Relaxed structures: P63/mmc MoTe2(0001) on R-3 MgPdF6(0001)

7 cells of MoTe2(0001) on 4 of MgPdF6(0001), with [1-540] along [1-210]; the film is strained by +3.6% and +3.6% in the plane and −2.2% along its normal. The learned potential PET-MAD placed the film on the substrate, for up to three pairs of terminations. DFT then relaxed up to 6 Å on each side of the interface, with the rest of the substrate held and the rest of the film rigid, and the same atoms of each slab alone.

The strained slab of P63/mmc MoTe2(0001) alone (28 Mo and 56 Te atoms), relaxed in r2SCAN+rVV10:
84
Lattice="-9.718 0 0 4.859 -8.416 0 0 0 38.4" pbc="T T F"
Te 4.562 -8.295 7.082
Te -1.685 -7.092 7.082
Te 1.786 -5.89 7.083
Te -4.462 -4.688 7.082
Te -0.991 -3.485 7.082
Te -7.238 -2.283 7.082
Te -3.768 -1.081 7.082
Mo 2.477 -7.891 8.835
Mo -3.77 -6.689 8.835
Mo -0.299 -5.486 8.835
Mo -6.547 -4.284 8.835
Mo -3.077 -3.082 8.835
Mo 0.395 -1.88 8.835
Mo -5.852 -0.677 8.835
Te 4.561 -8.292 10.588
Te -1.686 -7.09 10.587
Te 1.785 -5.888 10.586
Te -4.463 -4.686 10.588
Te -0.992 -3.483 10.587
Te -7.239 -2.281 10.588
Te -3.768 -1.079 10.588
Te 2.475 -7.889 13.96
Te -3.772 -6.687 13.96
Te -0.301 -5.484 13.96
Te -6.549 -4.282 13.96
Te -3.078 -3.08 13.96
Te 0.393 -1.878 13.96
Te -5.854 -0.675 13.96
Mo 4.559 -8.291 15.718
Mo -1.688 -7.089 15.718
Mo 1.782 -5.887 15.718
Mo -4.465 -4.685 15.718
Mo -0.994 -3.482 15.718
Mo -7.242 -2.28 15.718
Mo -3.771 -1.078 15.718
Te 2.474 -7.893 17.477
Te -3.773 -6.69 17.477
Te -0.303 -5.488 17.477
Te -6.55 -4.286 17.477
Te -3.079 -3.084 17.477
Te 0.392 -1.881 17.477
Te -5.856 -0.679 17.477
Te 4.556 -8.293 20.93
Te -1.691 -7.091 20.93
Te 1.779 -5.888 20.93
Te -4.468 -4.686 20.93
Te -0.997 -3.484 20.93
Te -7.244 -2.282 20.93
Te -3.774 -1.079 20.93
Mo 2.472 -7.892 22.689
Mo -3.775 -6.689 22.689
Mo -0.304 -5.487 22.689
Mo -6.552 -4.285 22.689
Mo -3.081 -3.083 22.689
Mo 0.39 -1.88 22.689
Mo -5.858 -0.678 22.689
Te 4.557 -8.295 24.444
Te -1.69 -7.093 24.444
Te 1.781 -5.89 24.444
Te -4.467 -4.688 24.444
Te -0.996 -3.486 24.444
Te -7.243 -2.284 24.444
Te -3.772 -1.081 24.444
Te 2.476 -7.887 27.812
Te -3.772 -6.685 27.812
Te -0.301 -5.482 27.812
Te -6.548 -4.28 27.812
Te -3.077 -3.078 27.812
Te 0.393 -1.876 27.812
Te -5.854 -0.673 27.812
Mo 4.558 -8.289 29.565
Mo -1.689 -7.086 29.565
Mo 1.782 -5.884 29.565
Mo -4.465 -4.682 29.565
Mo -0.995 -3.479 29.565
Mo -7.242 -2.277 29.565
Mo -3.771 -1.075 29.565
Te 2.476 -7.891 31.318
Te -3.772 -6.689 31.318
Te -0.301 -5.487 31.318
Te -6.548 -4.284 31.318
Te -3.078 -3.082 31.318
Te 0.393 -1.88 31.318
Te -5.854 -0.677 31.318
